Relaxed structures from a DFT study of these cases:
- Al in place of one Co atom 0.7 Å below the Si-terminated CoSi2(111) surface
- Al in place of one Co atom 3.8 Å below the Si-terminated CoSi2(111) surface

They can include metastable forms, forms that only their symmetry keeps from distorting, and reference structures, such as a clean host or a free molecule. Many lattices were held, and may come from another functional. Learned potentials proposed many of the starting structures, and made any amorphous part.

A slab (1 Al, 15 Co and 32 Si atoms), relaxed in rev-vdW-DF2 with the first 12 atoms held:
48
Lattice="7.5604 0 0 -3.7802 6.5475 0 0 0 24.3" pbc="T T F"
Si 0 2.183 5.5
Si 3.78 2.183 5.5
Si -1.89 5.456 5.5
Si 1.89 5.456 5.5
Co 1.89 1.091 6.272
Co 5.67 1.091 6.272
Co 0 4.365 6.272
Co 3.78 4.365 6.272
Si 0 0 7.043
Si 3.78 0 7.043
Si -1.89 3.274 7.043
Si 1.89 3.274 7.043
Si 5.67 1.091 8.549
Si 1.89 1.096 8.561
Si 0.004 4.363 8.56
Si 3.776 4.363 8.561
Co 3.781 0.001 9.359
Co 7.559 0 9.359
Co -1.89 3.273 9.359
Co 1.89 3.274 9.409
Si -1.89 5.456 10.141
Si -0.008 2.178 10.176
Si 3.789 2.178 10.176
Si 1.89 5.466 10.176
Si 3.782 0.002 11.654
Si 7.558 0 11.654
Si -1.888 3.272 11.654
Si 1.891 3.274 11.722
Co -0.022 2.168 12.506
Co 3.806 2.17 12.506
Co -1.89 5.456 12.455
Co 1.889 5.484 12.506
Si 1.893 1.099 13.224
Si 5.671 1.091 13.249
Si 0.007 4.36 13.225
Si 3.774 4.362 13.225
Si -1.888 5.456 14.704
Si -0.003 2.175 14.797
Si 3.792 2.182 14.797
Si 1.888 5.465 14.797
Co 1.899 1.093 15.546
Co 0.001 4.359 15.546
Co 3.778 4.369 15.547
Si 1.893 3.274 16.131
Si -1.893 3.517 16.363
Si -3.564 6.431 16.363
Si -0.206 6.421 16.362
Al 5.673 1.091 16.475

A slab (1 Al, 15 Co and 32 Si atoms), relaxed in rev-vdW-DF2 with the first 12 atoms held:
48
Lattice="7.5604 0 0 -3.7802 6.5475 0 0 0 24.3" pbc="T T F"
Si 0 2.183 5.5
Si 3.78 2.183 5.5
Si -1.89 5.456 5.5
Si 1.89 5.456 5.5
Co 1.89 1.091 6.272
Co 5.67 1.091 6.272
Co 0 4.365 6.272
Co 3.78 4.365 6.272
Si 0 0 7.043
Si 3.78 0 7.043
Si -1.89 3.274 7.043
Si 1.89 3.274 7.043
Si 5.67 1.097 8.55
Si -0.007 4.363 8.55
Si 3.784 4.361 8.549
Si 1.891 1.092 8.56
Co 0.001 0 9.373
Co 3.781 0.001 9.379
Co 1.887 3.275 9.377
Co 5.669 3.274 9.376
Si 1.892 5.458 10.057
Si -0.015 2.188 10.154
Si 3.79 2.192 10.157
Si -1.89 5.442 10.154
Si 0.121 0.066 11.645
Si 3.655 0.076 11.651
Si 1.881 3.133 11.65
Si 5.665 3.273 11.674
Co -0.009 2.175 12.509
Co 3.772 2.189 12.512
Co -1.891 5.456 12.509
Al 1.887 5.458 12.572
Si 1.885 1.091 13.359
Si 5.66 1.263 13.407
Si -0.151 4.275 13.398
Si 3.926 4.285 13.406
Si 0.014 2.172 14.891
Si 3.759 2.176 14.894
Si -1.891 5.479 14.892
Si 1.89 5.46 15.119
Co 1.887 1.093 15.662
Co 5.667 1.11 15.668
Co -0.013 4.359 15.659
Co 3.793 4.361 15.669
Si 0.016 0.014 16.387
Si 3.758 0.012 16.382
Si -1.89 3.278 16.375
Si 1.888 3.255 16.383
